Relaxed surfaces of PtSrIn6 (P-6m2)

Miller indices refer to the conventional cell with roughly a = 7.8 Å, c = 4.2 Å. A slab's termination, or an adsorbate's site, needn't be the most stable one. Unless it was free, the lattice is the bulk crystal's, which may come from another functional.

A (11-22) slab (36 In, 6 Pt and 6 Sr atoms), relaxed in r2SCAN+rVV10 with the first 18 atoms held:
48
Lattice="8.7775 0 0 0 13.1707 0 0 0 26.7297" pbc="T T F"
In 7.505 7.933 11.433
In 3.004 5.662 11.498
In 2.48 12.248 11.8
In 6.756 1.347 11.865
In 1.095 1.846 12.599
In 5.484 3.891 12.599
Pt 5.484 6.585 12.599
Sr 5.484 10.976 12.599
In 4.212 1.347 13.332
In 8.488 12.248 13.397
In 7.964 5.662 13.7
In 3.462 7.933 13.765
Pt 2.19 0 14.498
Sr 2.19 4.39 14.498
In 6.579 8.431 14.498
In 2.19 10.476 14.498
In 0.918 7.933 15.231
In 5.194 5.662 15.296
In 0.322 12.127 7.767
In 7.647 1.363 8.518
Sr 3.145 10.639 8.733
In 2.96 4.102 8.758
Pt 3.225 6.767 9.106
In 1.783 1.381 9.339
In 6.576 11.738 9.258
In 5.645 3.16 9.415
In 0.866 7.796 9.46
In 5.815 6.048 9.592
In 4.459 0.432 10.03
Sr 8.68 4.383 10.604
In 0.151 10.438 10.599
In 4.441 8.487 10.747
Pt 8.752 13.118 10.852
In 4.752 12.345 15.416
In 0.082 1.326 15.528
Pt 7.661 6.375 16.3
Sr 7.791 11.045 16.44
In 3.206 1.98 16.458
In 8.226 3.864 16.823
In 3.169 6.926 17.224
In 1.915 12.623 17.438
In 5.963 8.029 17.606
In 6.899 1.285 17.671
In 1.977 9.706 17.682
Pt 4.556 0.132 17.855
In 4.72 10.639 18.089
Sr 5.023 4.232 18.184
In 0.331 7.333 18.364

A (11-22) slab (72 In, 12 Pt and 12 Sr atoms), relaxed in r2SCAN+rVV10 with the first 36 atoms held:
96
Lattice="13.1707 0 0 0 17.5551 0 0 0 26.7947" pbc="T T F"
In 7.933 1.272 11.433
In 7.933 10.05 11.433
In 5.662 5.774 11.498
In 5.662 14.551 11.498
In 12.248 6.298 11.8
In 12.248 15.075 11.8
In 1.347 2.022 11.865
In 1.347 10.799 11.865
In 3.891 3.294 12.599
Pt 6.585 3.294 12.599
Sr 10.976 3.294 12.599
In 1.846 7.683 12.599
In 3.891 12.071 12.599
Pt 6.585 12.071 12.599
Sr 10.976 12.071 12.599
In 1.846 16.46 12.599
In 1.347 4.566 13.332
In 1.347 13.343 13.332
In 12.248 0.29 13.397
In 12.248 9.067 13.397
In 5.662 0.814 13.7
In 5.662 9.592 13.7
In 7.933 5.315 13.765
In 7.933 14.093 13.765
In 8.431 2.199 14.498
Pt 0 6.588 14.498
Sr 4.39 6.588 14.498
In 10.476 6.588 14.498
In 8.431 10.976 14.498
Pt 0 15.365 14.498
Sr 4.39 15.365 14.498
In 10.476 15.365 14.498
In 7.933 7.86 15.231
In 7.933 16.637 15.231
In 5.662 3.584 15.296
In 5.662 12.361 15.296
In 11.952 8.625 7.632
In 12.219 17.327 7.855
In 1.361 9.839 8.52
In 1.407 1.57 8.731
Sr 10.565 5.693 8.711
Sr 10.752 14.42 8.746
In 4.04 14.592 8.785
In 0.963 6.961 9.089
Pt 6.721 14.336 9.108
In 11.431 2.198 9.24
Pt 6.882 5.458 9.163
In 11.819 11.021 9.334
In 1.378 15.899 9.287
In 3.174 11.853 9.397
In 7.817 16.681 9.422
In 7.749 7.888 9.501
In 5.54 3.158 9.586
In 6.046 11.73 9.618
In 0.267 4.202 10.028
In 0.551 13.165 10.03
Sr 4.367 0.151 10.586
In 2.956 5.486 10.607
In 10.404 8.641 10.561
Sr 4.336 8.827 10.592
In 8.492 4.185 10.734
In 8.5 13.125 10.697
In 10.405 17.352 10.713
Pt 13.085 0.039 10.854
Pt 13.071 8.798 10.861
In 0.585 2.214 14.856
In 12.319 12.765 15.355
In 1.219 8.609 15.773
In 1.506 17.155 15.897
Pt 12.519 4.16 16.181
Pt 6.453 9.816 16.236
Pt 6.349 1.073 16.27
In 9.858 4.208 16.316
In 1.77 5.513 16.385
In 1.946 14.116 16.438
Sr 11.02 1.087 16.52
In 3.678 1.354 16.543
Sr 11.005 9.745 16.538
In 3.798 9.971 16.482
In 7.252 5.512 17.07
In 7.351 14.106 17.062
In 11.904 6.547 17.327
In 12.551 15.653 17.446
In 1.288 10.836 17.708
In 9.594 15.878 17.733
In 1.129 2.844 17.789
In 5.235 7.595 17.786
In 10.378 12.992 17.832
Pt 13.062 13.052 17.832
In 7.808 2.635 17.87
In 7.974 11.341 17.884
In 5.867 16.555 17.864
Sr 4.344 4.251 18.25
Sr 4.406 12.925 18.348
In 8.215 8.27 18.359
In 5.713 9.982 19.352
